Relaxed structures: Au3Ba on amorphous SiO2

The learned potential PET-MAD made the oxide and the electrode by melting and quenching. DFT then relaxed the atoms toward forces of 0.1 eV/Å.

A periodic stack of oxide and electrode (Au32Ba10O68Si34), relaxed in r2SCAN:
144
Lattice="10.5 0 0 0 10.5 0 0 0 25.3636" pbc="T T T"
O 4.18 7.875 0.034
Si 5.74 1.458 0.097
O 4.325 2.209 0.167
Si 2.582 7.567 0.222
O 5.393 10.373 0.179
O 2.118 6.007 0.293
O 6.79 8.18 0.306
O 8.662 3.583 0.526
O 9.2 9.394 0.547
Si 5.331 8.828 0.665
Si 3.056 2.813 0.941
O 6.824 1.82 1.237
Si 8.157 8.333 1.166
O 8.95 6.906 1.298
O 2.084 8.528 1.419
Si 8.211 2.521 1.722
O 2.28 1.666 1.768
O 9.33 1.362 2.047
O 3.604 3.939 1.953
O 5.122 8.822 2.268
O 7.713 8.761 2.657
Si 9.186 6.345 2.782
O 0.334 9.662 2.926
O 10.194 5.044 3.02
Si 1.869 9.024 2.971
O 7.899 3.246 3.144
Si 10.045 0.55 3.286
Si 2.239 1.399 3.369
Si 6.263 9.059 3.388
Si 3.918 3.854 3.543
O 2.725 10.338 3.507
O 7.778 6.097 3.558
O 6.419 0.118 3.809
O 5.404 3.303 3.785
O 2.33 7.744 3.839
O 0.714 1.495 3.929
O 10.066 7.226 3.883
O 3.014 2.603 4.124
O 3.736 5.345 4.094
Si 6.866 3.261 4.417
O 9.006 0.316 4.502
Si 0.079 5.764 4.488
O 5.95 8.223 4.698
Si 2.875 6.537 4.853
Si 7.461 0.445 5.016
O 1.489 5.662 5.162
Si 7.877 5.848 5.181
O 7.168 1.989 5.379
O 6.98 4.532 5.418
O 9.426 5.339 5.568
O 3.553 7.028 6.153
O 7.597 7.071 6.158
O 7.28 9.902 6.236
Si 6.433 8.343 6.334
Ba 0.451 0.567 7.499
Ba 4.553 6.104 8.194
Ba 9.635 5.404 8.386
Au 4.332 2.82 8.888
Ba 6.161 10.493 9.016
Au 9.588 8.748 9.082
Au 1.679 3.199 9.34
Au 6.916 3.179 9.392
Au 7.328 7.342 9.531
Au 2.093 8.468 9.641
Au 2.777 0.64 9.689
Au 9.511 2.406 9.761
Au 1.914 5.842 10.229
Au 0.354 10.426 10.86
Au 6.675 5.29 11.219
Au 4.277 6.803 11.472
Au 8.257 0.278 11.556
Au 0.198 4.234 11.712
Au 6.174 8.772 11.836
Ba 3.959 3.468 12.072
Ba 9.279 7.466 12.122
Au 8.175 3.236 12.312
Au 5.88 0.907 12.656
Ba 2.963 9.457 12.757
Au 10.427 1.641 12.906
Au 1.929 6.042 12.971
Au 6.156 6.636 13.701
Au 0.202 3.733 14.818
Au 8.158 4.947 14.821
Au 0.01 6.479 14.889
Au 5.754 3.752 15.002
Au 5.94 9.4 15.003
Au 0.083 9.52 14.969
Au 1.616 1.255 15.135
Au 4.408 1.317 15.053
Ba 8.148 1.393 15.186
Au 2.973 3.753 15.252
Au 8.253 8.01 15.293
Au 2.985 6.641 15.417
Au 3.206 9.413 15.85
Ba 5.817 6.411 16.842
Ba 0.742 7.867 17.483
O 3.585 9.881 19.285
O 3.678 2.256 19.398
O 4.997 4.786 19.374
O 8.209 0.583 19.489
O 5.295 7.506 19.528
O 10.305 9.308 19.753
O 6.177 2.478 19.869
Si 4.834 9.051 19.966
O 5.938 10.252 19.96
Si 3.275 0.829 20.051
Si 4.769 3.284 20.051
O 1.665 0.802 20.239
Si 6.85 1.074 20.268
Si 5.225 6.072 20.396
Si 8.931 9.98 20.435
Si 0.724 10.173 20.87
O 7.871 8.951 21.115
O 6.541 5.647 21.301
O 3.932 6.111 21.377
O 9.871 0.277 21.547
O 4.057 0.797 21.512
O 4.369 8.756 21.495
O 4.273 3.586 21.586
O 7.39 1.299 21.789
O 1.517 9.217 21.882
Si 3.916 4.91 22.493
Si 4.466 10.038 22.487
Si 7.267 8.832 22.654
Si 6.602 5.843 22.966
O 6.569 7.447 23
O 6.039 9.908 22.96
O 8.683 3.138 23.231
O 2.493 4.917 23.245
Si 7.768 1.807 23.28
O 5.196 5.184 23.486
O 8.652 8.922 23.479
Si 1.796 9.393 23.478
O 3.288 10.06 23.613
O 7.852 5.374 23.898
O 6.354 1.979 24.047
O 0.532 10.174 24.131
O 8.654 0.844 24.225
O 1.868 7.961 24.176
O 10.482 4.83 24.35
Si 8.949 4.243 24.404
Si 9.444 9.971 24.426
Si 1.602 4.838 24.628
O 1.985 3.417 25.272

A periodic stack of oxide and electrode (Au32Ba10O68Si34), relaxed in r2SCAN:
144
Lattice="10.5 0 0 0 10.5 0 0 0 26.3079" pbc="T T T"
O 2.055 6.436 0.009
O 4.131 0.492 0.123
O 3.215 4.13 0.737
O 5.827 9.089 0.91
Si 7.231 8.31 1.039
O 0.07 7.99 1.122
Si 1.096 6.746 1.295
O 8.385 9.36 1.424
Si 4.761 10.212 1.365
O 0.319 5.325 1.477
O 0.133 0.062 1.908
O 2.19 1.872 1.929
Si 9.861 9.143 2.039
O 3.513 9.383 1.995
Si 2.938 3.324 2.146
O 7.073 7.129 2.175
O 5.471 0.839 2.28
Si 0.781 1.372 2.61
O 10.345 2.732 2.564
O 1.989 7.236 2.581
Si 0.315 4.295 2.746
O 4.523 7.063 2.887
O 4.302 3.072 2.974
Si 3.281 8.116 2.971
O 1.918 4.177 3.106
Si 6.011 7.454 3.349
Si 5.186 1.815 3.534
O 9.655 8.623 3.571
O 9.855 5.076 3.75
O 6.142 9.092 3.665
O 1.046 0.847 4.128
O 6.527 2.409 4.216
O 3.227 8.793 4.447
O 4.278 0.927 4.577
O 6.283 7.117 4.939
Si 9.257 5.224 5.245
Si 9.417 8.458 5.173
O 7.734 4.618 5.285
Si 6.419 8.752 5.261
Si 3.81 10.051 5.315
Si 7.068 3.129 5.619
O 9.419 6.856 5.566
Si 0.942 0.335 5.669
O 7.951 9.061 5.685
O 0.044 9.459 5.833
O 10.192 4.212 6.112
O 5.193 9.48 6.072
O 2.493 0.019 6.173
O 8.369 2.273 6.213
O 0.41 1.615 6.506
O 5.881 3.025 6.676
Si 9.797 2.8 6.947
Ba 3.33 3.025 7.407
Ba 6.918 1.539 8.659
Au 9.877 3.686 9.089
Au 3.771 0.616 9.537
Au 1.936 4.598 9.899
Au 7.43 4.643 9.881
Ba 2.004 7.713 9.937
Au 1.201 1.679 10.018
Au 4.731 4.66 9.956
Au 10.061 10.127 10.429
Au 4.819 9.036 10.978
Au 9.994 5.507 11.067
Au 3.259 2.774 11.502
Au 5.649 1.226 11.64
Au 7.582 9.854 11.648
Ba 8.865 2.431 12.199
Ba 6.718 6.603 12.365
Au 9.607 8.209 12.368
Ba 2.139 10.499 12.691
Au 5.503 3.574 12.887
Au 3.265 5.094 13.114
Au 1.242 6.854 13.203
Au 3.842 7.787 13.227
Au 1.304 3.131 13.522
Au 9.536 5.381 13.794
Au 5.345 10.105 13.948
Au 7.949 9.085 14.536
Au 10.467 1.083 14.943
Au 7.326 4.006 14.858
Au 7.8 1.259 15.309
Au 5.218 2.197 15.396
Au 5.542 7.735 15.619
Au 2.886 6.557 15.702
Au 2.683 1.275 15.771
Au 2.917 3.908 15.82
Au 7.954 6.53 15.806
Au 3.143 9.199 15.8
Ba 0.101 8.332 16.204
Ba 10.104 3.628 16.671
Ba 5.458 5.035 17.387
Ba 5.712 10.329 17.396
Au 1.751 5.539 17.948
O 0.799 1.991 18.051
Si 1.455 1.988 19.462
O 3.132 2.142 19.475
O 9.373 4.678 19.718
Si 0.605 4.748 19.86
O 5.548 1.043 19.997
O 6.723 5.771 19.96
O 1.137 0.555 20.208
Si 4.42 2.265 20.376
O 0.992 3.249 20.411
O 5.149 3.722 20.357
O 0.596 8.351 20.443
Si 8.265 5.452 20.602
O 8.96 6.825 21.102
Si 0.842 9.822 21.149
Si 5.999 4.859 21.178
O 0.824 5.744 21.185
Si 0.052 7.131 21.405
Si 5.413 0.484 21.562
O 4.738 9.518 21.666
O 7.5 4.505 21.762
O 4.316 1.681 21.912
O 9.957 10.004 22.019
O 2.111 9.64 22.145
O 5.014 5.517 22.266
O 6.764 0.61 22.428
Si 3.519 9.17 22.726
O 0.166 7.692 22.946
O 3.523 7.579 23.03
Si 9.742 8.995 23.291
O 8.269 8.345 23.431
O 0.375 1.976 23.515
Si 4.562 6.44 23.546
O 5.889 7.247 24.011
O 3.843 10.037 24.042
Si 6.857 0.745 24.061
O 8.304 1.378 24.458
O 5.533 1.571 24.525
Si 7.071 8.226 24.499
Si 9.916 1.11 24.574
O 10.091 9.974 24.55
O 2.837 1.896 24.684
O 3.881 5.512 24.709
O 6.638 9.776 24.704
Si 1.347 2.513 24.759
Si 4.077 0.894 24.894
O 1.593 4.104 24.99
O 0.275 1.786 25.832
Si 2.701 5.039 25.762
O 7.569 7.638 25.92

A periodic stack of oxide and electrode (Au32Ba10O68Si34), relaxed in r2SCAN:
144
Lattice="10.5 0 0 0 10.5 0 0 0 26.5723" pbc="T T T"
Si 1.178 9.732 0.099
O 0.336 2.324 0.241
Si 2.688 5.458 0.207
O 0.575 8.254 0.175
Si 10.48 6.808 0.53
O 1.148 5.693 0.687
O 3.448 4.522 1.315
O 6.07 8.36 1.251
Si 3.499 2.882 1.381
O 0.959 0.086 1.464
Si 0.742 1.691 1.69
O 9.577 7.032 1.833
O 2.142 2.376 2.116
O 4.745 2.209 2.156
O 6.614 0.267 2.345
Si 6.457 9.146 2.608
O 10.082 1.95 2.794
Si 5.857 1.506 3.094
O 7.878 8.562 3.2
Si 9.09 7.462 3.296
O 6.761 2.761 3.617
O 5.131 8.929 3.553
O 8.518 6.118 3.98
O 10.437 7.871 4.169
O 2.83 0.026 4.252
Si 10.002 2.355 4.37
O 5.301 0.781 4.458
O 10.119 3.976 4.477
O 4.391 4.878 4.578
Si 4.338 9.953 4.551
O 3.295 2.462 4.946
O 1.978 6.04 4.913
O 0.735 1.579 5.051
Si 9.185 5.16 5.097
O 8.587 1.981 5.158
Si 7.269 2.991 5.154
Si 2.303 1.198 5.317
Si 0.788 7.095 5.354
Si 4.342 3.518 5.52
Si 3.377 5.651 5.641
O 7.873 4.4 5.698
O 5.816 2.933 5.995
O 10.135 6.116 6.026
O 4.218 9.306 6.017
O 1.581 8.199 6.256
O 3.893 6.888 6.505
O 3.548 4.352 6.719
O 2.433 0.802 6.84
Si 3.199 8.35 6.962
Ba 0.429 10.209 8.115
Ba 4.754 1.004 8.209
Ba 5.057 5.608 9.037
Au 6.067 8.759 9.21
Au 3.24 8.674 9.26
Au 7.903 0.493 9.415
Au 7.664 3.096 10.128
Au 2.082 6.192 10.069
Au 2.474 3.424 10.159
Au 8.522 8.43 10.229
Au 8.006 5.767 10.294
Au 2.402 0.627 10.458
Au 10.275 1.664 10.79
Au 10.388 4.3 10.927
Au 5.037 2.489 11.327
Au 4.8 10.097 11.354
Au 0.175 9.603 11.634
Au 10.31 6.899 11.713
Au 6.008 7.631 11.857
Au 5.022 5.035 12.339
Ba 7.984 0.576 12.847
Ba 2.855 7.788 12.876
Ba 2.087 2.506 13.21
Au 4.965 0.931 13.705
Au 10.471 4.859 13.666
Ba 7.496 5.953 14.207
Au 0.611 9.889 14.37
Au 5.953 9.015 14.69
Au 9.24 2.839 14.968
Au 4.596 4.54 15.163
Au 2.1 5.624 15.246
Au 10.351 7.198 15.313
Au 6.581 2.488 15.518
Au 8.517 9.226 15.613
Au 3.35 9.855 15.628
Au 4.194 7.226 15.805
Au 3.773 2.115 16.007
Au 1.092 1.631 16.224
Au 8.866 1.097 17.075
Ba 0.14 4.386 17.316
Ba 0.771 9.238 17.561
Ba 5.81 0.122 17.754
O 5.984 2.059 19.341
Si 9.325 1.206 19.38
O 10.099 2.739 19.613
O 10.48 0.048 20.001
O 0.312 7.889 20.171
O 0.641 5.101 20.308
O 8.193 1.215 20.578
Si 6.565 1.484 20.666
O 5.841 10.455 20.845
Si 10.43 3.673 20.865
Si 0.056 9.312 21.047
Si 0.708 6.562 21.08
O 9.129 4.166 21.725
O 2.164 6.89 21.722
O 9.137 9.169 21.779
O 0.883 2.872 21.906
O 4.01 8.788 21.952
O 6.295 2.236 22.117
O 1.352 9.338 22.057
O 10.083 6.522 22.241
Si 5.326 9.716 22.189
Si 2.558 8.294 22.484
O 6.598 8.809 22.695
Si 9.474 5.191 22.945
Si 8.153 9.157 23.05
O 4.888 0.368 23.26
Si 5.542 1.856 23.49
Si 0.703 3.023 23.515
O 8.183 0.117 23.732
O 0.226 4.557 23.778
O 4.5 3.01 23.938
O 8.201 5.556 23.852
O 2.619 8.053 24.089
O 8.718 8.101 24.128
O 10.045 2.125 24.179
O 2.032 2.53 24.24
O 6.467 1.713 24.818
Si 8.33 6.766 24.938
Si 3.299 3.156 25.001
Si 7.539 0.57 25.153
O 4.905 8.494 25.332
O 2.898 4.684 25.362
O 0.445 0.044 25.481
Si 3.344 8.227 25.54
Si 10.142 1.444 25.635
O 6.991 7.042 25.776
O 9.526 6.325 25.908
O 7.029 9.753 25.902
O 8.639 1.196 26.139
Si 6.237 8.404 26.223
O 2.737 9.519 26.308
O 3.57 2.376 26.401
O 3.271 6.936 26.517

A periodic stack of oxide and electrode (Au32Ba10O68Si34), relaxed in r2SCAN:
144
Lattice="10.5 0 0 0 10.5 0 0 0 25.828" pbc="T T T"
Si 7.608 4.399 0.141
O 3.664 9.101 0.097
O 6.31 5.357 0.19
O 0.249 3.153 0.659
O 8.931 5.115 0.745
Si 4.827 5.765 0.688
O 8.441 9.351 0.915
O 2.803 2.612 1.06
O 7.368 3.094 1.069
O 0.956 5.599 1.328
Si 10.265 4.501 1.409
O 4.798 7.179 1.49
Si 3.718 8.384 1.568
O 4.291 4.658 1.722
O 2.256 7.812 1.964
O 5.164 2.192 2.068
Si 3.869 3.161 2.131
O 10.106 7.67 2.208
Si 9.307 9.074 2.24
Si 1.015 6.876 2.327
Si 6.666 2.648 2.457
O 10.418 10.207 2.502
O 4.128 9.448 2.7
O 10.011 4.255 3.01
O 7.57 1.513 3.183
O 1.229 1.681 3.45
O 8.247 9.173 3.467
O 3.266 3.23 3.635
O 6.516 3.861 3.554
O 7.571 6.634 3.729
O 1.104 6.212 3.827
Si 0.382 0.382 3.892
Si 4.595 9.668 4.23
Si 0.241 4.912 4.307
Si 7.358 8.165 4.321
O 4.991 0.707 4.461
Si 2.09 2.553 4.511
O 5.847 8.643 4.522
Si 8.151 1.422 4.716
O 9.621 0.864 4.761
O 1.179 9.918 4.897
O 1.13 3.789 5.072
Si 6.752 3.722 5.163
Si 8.102 6.144 5.213
O 8.193 2.951 5.314
O 9.594 5.495 5.344
O 3.519 9.361 5.394
O 7.157 0.629 5.704
O 2.526 1.534 5.689
O 6.983 5.169 5.835
O 8.05 7.699 5.782
Si 5.609 1.181 5.926
O 5.614 2.832 5.86
Si 2.31 10.361 6.077
O 4.895 0.624 7.2
Ba 10.371 7.706 7.781
Ba 4.95 8.53 7.87
Ba 9.79 3.453 8.041
Au 1.919 10.042 8.379
Au 9.748 0.297 8.479
Au 7.55 6.476 9.021
Au 7.299 1.387 9.078
Ba 3.945 2.327 9.078
Au 1.879 5.177 9.132
Au 7.653 9.19 9.332
Au 6.823 3.948 9.511
Au 4.623 5.662 9.678
Au 2.687 7.814 9.947
Au 0.866 1.309 10.541
Au 0.218 9.159 10.709
Au 5.588 10.276 10.883
Au 10.306 6.499 11.024
Au 0.282 3.86 11.2
Ba 8.243 1.532 12.141
Ba 6.978 7.456 12.08
Au 3.827 6.585 12.191
Au 3.024 3.941 12.319
Au 5.863 4.35 12.309
Au 4.677 1.824 12.459
Au 8.586 4.74 12.826
Ba 2.745 9.633 12.851
Au 0.991 2.122 13.258
Au 10.051 8.315 13.273
Au 0.791 5.431 13.711
Au 5.931 10.256 13.732
Au 9.978 0.2 14.809
Au 3.085 6.393 14.93
Au 7.874 8.807 15.018
Au 5.225 7.944 15.062
Au 2.739 3.658 15.186
Au 8.982 6.229 15.252
Au 7.452 1.413 15.484
Au 4.679 1.575 15.454
Au 2.065 0.909 15.578
Ba 5.915 4.708 15.632
Ba 10.191 3.299 16.16
Ba 0.843 8.123 16.418
O 5.209 4.38 18.659
O 2.832 2.662 19.637
O 7.752 3.547 19.639
O 0.058 3.665 19.739
Si 3.961 3.901 19.702
Si 6.336 4.359 19.922
O 2.678 4.954 19.982
Si 1.646 3.667 20.264
O 9.373 1.47 20.445
Si 9.134 3.083 20.422
O 6.727 5.849 20.452
O 0.234 9.598 20.521
O 8.789 7.489 20.626
O 5.14 3.713 20.881
Si 10.019 0.342 21.397
Si 9.82 8.495 21.359
Si 7.554 6.803 21.463
O 1.456 3.385 21.849
O 8.837 3.493 21.95
O 8.99 9.743 22.079
O 6.713 8.013 22.151
O 0.177 7.614 22.415
O 0.374 0.982 22.628
O 8.161 5.921 22.675
O 2.457 5.461 22.948
Si 1.411 4.258 23.201
Si 8.836 4.543 23.178
O 10.398 4.749 23.533
Si 6.354 8.823 23.506
O 4.998 9.786 23.457
O 3.329 7.811 23.564
Si 0.434 7.97 23.985
O 1.185 9.405 24.022
Si 0.567 0.384 24.145
Si 2.765 6.441 24.18
O 7.458 9.685 24.258
O 7.978 3.997 24.434
O 1.984 3.584 24.539
Si 4.288 8.718 24.482
O 5.684 7.832 24.639
O 9.515 8.127 24.735
O 1.31 6.876 24.772
O 9.646 0.303 24.903
O 1.527 1.199 25.12
Si 8.748 9.492 25.169
O 3.754 5.844 25.295
Si 1.636 2.648 25.803

A periodic stack of oxide and electrode (Au32Ba10O68Si34), relaxed in r2SCAN:
144
Lattice="10.5 0 0 0 10.5 0 0 0 25.1954" pbc="T T T"
Si 0.541 6.447 0.309
O 1.15 2.17 0.352
Si 0.194 3.492 0.534
O 7.308 10.154 0.619
O 4.373 8.615 0.809
O 0.684 10.123 0.941
O 0.723 4.959 0.952
Si 5.274 5.537 1.401
O 6.517 6.645 1.532
O 0.172 7.55 1.458
O 9.6 3.146 1.698
O 3.856 6.247 1.74
Si 0.839 8.928 2.031
Si 3.836 7.855 2.133
Si 7.248 10.415 2.193
O 5.891 0.826 2.333
O 2.345 8.459 2.44
O 8.691 0.59 2.59
O 5.895 4.665 2.67
O 8.574 5.332 2.765
Si 7.052 5.845 2.869
Si 9.309 3.938 3.069
O 7.082 9.154 3.195
O 0.099 9.483 3.4
O 4.738 7.985 3.453
Si 9.844 0.409 3.72
Si 5.167 1.119 3.735
O 0.519 1.585 3.813
O 3.986 2.244 3.813
O 0.236 4.216 3.837
O 8.446 3.077 4.133
O 6.875 6.714 4.194
Si 6.18 8.241 4.232
O 4.599 10.322 4.518
O 6.366 1.696 4.665
Si 0.729 2.931 4.744
O 9.039 0.638 5.155
O 2.179 3.433 5.248
Si 3.516 2.522 5.369
Si 8.745 2.239 5.51
Ba 0.957 6.505 5.587
O 6.265 8.559 5.776
O 10.197 2.809 5.997
O 3.114 1.154 6.1
Si 6.055 2.027 6.225
O 4.843 3.16 6.163
Si 4.156 10.313 6.176
O 7.593 2.424 6.647
O 5.529 0.648 6.877
Ba 5.789 6.2 7.194
Au 3.253 8.456 7.212
Au 8.997 6.715 7.718
Ba 7.819 9.682 7.68
Au 0.6 8.402 8.135
Au 2.554 6.096 8.269
Au 1.185 4.052 9.397
Au 8.749 4.62 9.441
Au 6.851 2.482 9.615
Au 4.139 3.397 9.849
Au 4.72 0.754 9.878
Au 9.56 2.12 10.022
Au 5.152 8.59 9.966
Au 2.459 9.267 10.032
Au 7.392 6.969 10.213
Au 10.214 9.965 10.184
Au 1.937 1.565 10.299
Au 4.559 5.994 10.353
Ba 0.277 6.712 11.098
Ba 7.316 10.21 12.065
Ba 6.872 4.278 12.181
Au 0.161 0.971 12.402
Au 3.533 8.021 12.352
Au 3.762 0.285 12.453
Au 3.3 5.192 12.737
Au 2.352 2.633 13.146
Au 7.556 7.19 13.113
Au 1.638 7.027 14.04
Au 10.078 3.115 14.089
Au 9.763 8.42 14.389
Au 4.836 3.105 14.455
Au 9.659 5.702 14.467
Au 5.391 8.419 14.645
Au 9.6 0.547 14.83
Au 5.488 0.557 14.848
Au 5.332 5.755 14.809
Ba 2.204 10.052 15.044
Ba 2.154 4.484 15.814
Ba 7.604 2.843 16.274
Ba 7.693 8.291 16.91
Au 9.395 0.356 17.455
O 8.728 4.603 18.069
O 0.569 6.1 18.309
O 0.785 3.433 18.386
Si 10.3 4.689 18.685
O 1.835 0.974 19.295
O 1.805 8.572 19.273
Si 8.147 4.956 19.63
O 7.936 6.553 19.642
Si 1.218 7.049 19.556
Si 0.976 2.35 19.697
Si 9.242 0.184 19.813
O 8.51 8.97 19.825
O 10.025 1.863 20.101
O 6.836 4.173 20.108
O 2.372 6.007 20.082
Si 1.552 10.035 20.092
O 9.661 4.668 20.219
O 10.454 7.232 20.517
O 7.875 0.656 20.634
Si 8.865 7.605 20.551
O 1.812 3.387 20.713
O 0.055 10.023 20.66
O 4.264 4.228 20.853
Si 2.71 4.715 21.051
Si 5.758 3.776 21.307
O 2.54 10.131 21.382
O 5.972 2.192 21.588
Si 7.362 1.381 21.936
O 8.476 7.189 22.069
O 8.478 2.462 22.441
O 2.472 5.376 22.538
O 6.108 4.576 22.65
O 1.818 8.069 22.717
Si 2.216 9.659 22.893
O 7.189 0.394 23.22
Si 2.573 6.772 23.374
O 1.131 0.127 23.634
Si 8.617 7.099 23.67
O 4.117 7.175 23.65
O 3.551 9.739 23.803
Si 8.8 2.621 24.003
O 6.02 8.78 23.972
Si 6.643 4.679 24.165
O 7.527 6.029 24.21
O 8.541 8.649 24.153
O 9.984 3.688 24.283
O 10.012 6.547 24.275
Si 7.305 9.683 24.287
Si 4.51 8.574 24.392
O 9.429 1.218 24.644
O 7.453 3.328 24.627
O 1.993 6.704 24.876
Si 0.484 0.762 24.984
O 5.36 4.805 25.168

A periodic stack of oxide and electrode (Au32Ba10O68Si34), relaxed in r2SCAN:
144
Lattice="10.5 0 0 0 10.5 0 0 0 23.8815" pbc="T T T"
Si 6.639 5.133 0.386
O 9.049 2.904 0.48
Si 3.893 6.202 0.484
O 5.474 9.889 0.662
O 3.083 4.816 0.804
O 8.041 10.056 0.83
Si 4.198 0.406 0.865
Si 0.39 7.366 0.945
O 5.408 5.973 0.953
O 9.264 7.426 1.014
O 0.764 5.795 1.069
O 2.888 10.031 1.233
O 1.006 3.088 1.255
O 3.356 7.427 1.353
O 7.804 5.152 1.517
Si 1.673 4.557 1.564
Si 10.021 2.56 1.723
O 9.874 0.961 2.127
O 4.35 1.504 2.065
Si 8.476 6.498 2.083
O 1.101 8.285 2.112
Si 2.689 8.68 2.078
Si 8.403 0.21 2.27
O 7.432 1.46 2.61
O 7.285 7.312 2.808
O 9.554 3.472 2.972
O 1.801 4.554 3.184
O 9.651 6.222 3.152
O 5.804 3.358 3.374
Si 4.595 2.217 3.501
O 3.471 8.971 3.497
O 8.153 9.652 3.524
Si 6.917 2.25 3.918
O 3.583 6.438 3.965
Si 7.435 8.268 4.096
O 3.227 2.627 4.256
O 5.629 1.312 4.501
Si 2.006 3.68 4.547
Si 4.212 7.885 4.479
Si 9.566 3.462 4.595
Si 9.768 6.409 4.738
O 5.834 8.289 4.674
O 8.155 2.638 4.902
O 0.593 2.935 4.935
O 0.821 6.88 5.101
O 8.611 7.568 5.103
Si 2.439 6.401 5.213
O 9.412 4.928 5.301
O 2.389 4.83 5.653
O 3.271 7.716 5.879
Ba 0.132 9.204 6.905
Ba 5.428 0.14 7.05
Au 0.979 1.677 8.183
Au 8.724 0.961 8.329
Au 6.63 2.691 8.682
Ba 6.793 5.829 8.802
Au 7.673 9.006 8.892
Au 2.58 10.067 8.855
Au 9.425 3.58 8.968
Au 10.355 6.08 9.297
Au 2.415 7.278 9.287
Au 4.981 8.457 9.449
Au 4.206 1.518 9.698
Au 0.089 8.851 9.982
Ba 2.015 3.941 10.609
Au 10.419 1.063 10.706
Au 5.361 3.641 10.96
Au 8.493 7.456 11.126
Au 4.216 6.263 11.315
Ba 7.192 0.866 11.38
Ba 2.81 9.223 11.947
Au 6.884 5.529 12.143
Au 9.829 5.227 12.3
Au 6.052 8.272 12.274
Au 4.108 1.768 12.646
Au 0.02 2.692 12.998
Au 0.073 7.777 13.054
Au 10.371 10.47 13.262
Au 2.696 6.106 13.745
Au 4.92 4.315 13.792
Au 7.646 9.74 14.137
Au 4.909 10.027 14.131
Au 8.094 7.064 14.316
Au 8.287 1.842 14.44
Au 2.385 3.321 14.357
Au 2.383 0.562 14.713
Au 7.586 4.393 14.654
Au 2.058 8.383 15.111
Ba 0.114 5.349 15.578
Ba 5.249 7.124 15.67
Ba 5.495 1.942 16.114
Ba 9.544 9.979 16.547
O 7.398 0.802 17.54
O 9.558 1.878 18.373
Si 7.003 8.584 18.433
O 1.888 1.988 18.587
O 6.434 6.98 18.618
Si 7.954 1.558 18.792
O 4.562 2.544 18.869
O 7.154 2.969 19.064
O 1.525 5.749 19.148
Si 0.383 2.055 19.259
Si 3.16 2.184 19.615
O 6.012 9.513 19.567
O 8.224 8.689 19.74
Si 5.743 3.288 19.766
O 5.467 4.871 19.771
O 0.245 3.522 19.973
Si 6.386 6.192 20.016
O 0.411 0.792 20.247
O 7.902 0.774 20.244
Si 1.493 4.504 20.276
O 2.774 3.533 20.447
Si 1.77 6.819 20.404
O 3.274 7.353 20.353
O 7.846 5.656 20.523
O 3.423 0.937 20.599
Si 7.295 9.771 20.555
O 0.796 8.061 20.714
O 5.73 7.167 21.145
O 5.561 2.715 21.28
O 1.512 5.59 21.497
Si 4.266 7.655 21.602
Si 0.335 0.575 21.833
Si 3.322 0.175 22.024
O 7.973 2.943 21.98
Si 8.523 5.84 21.983
O 9.195 7.277 22.049
O 4.057 9.226 21.986
Si 10.41 8.289 22.07
O 9.859 9.82 22.132
O 7.036 9.578 22.187
O 1.754 0.054 22.367
O 10.445 2.022 22.438
O 9.63 4.71 22.434
Si 6.507 2.666 22.586
Si 9.34 3.151 22.791
O 3.837 6.684 22.828
O 7.294 5.881 23.014
O 3.919 1.046 23.271
O 6.601 1.302 23.377
O 0.818 7.966 23.383
O 6.091 3.718 23.74
Si 6.815 10.247 23.653
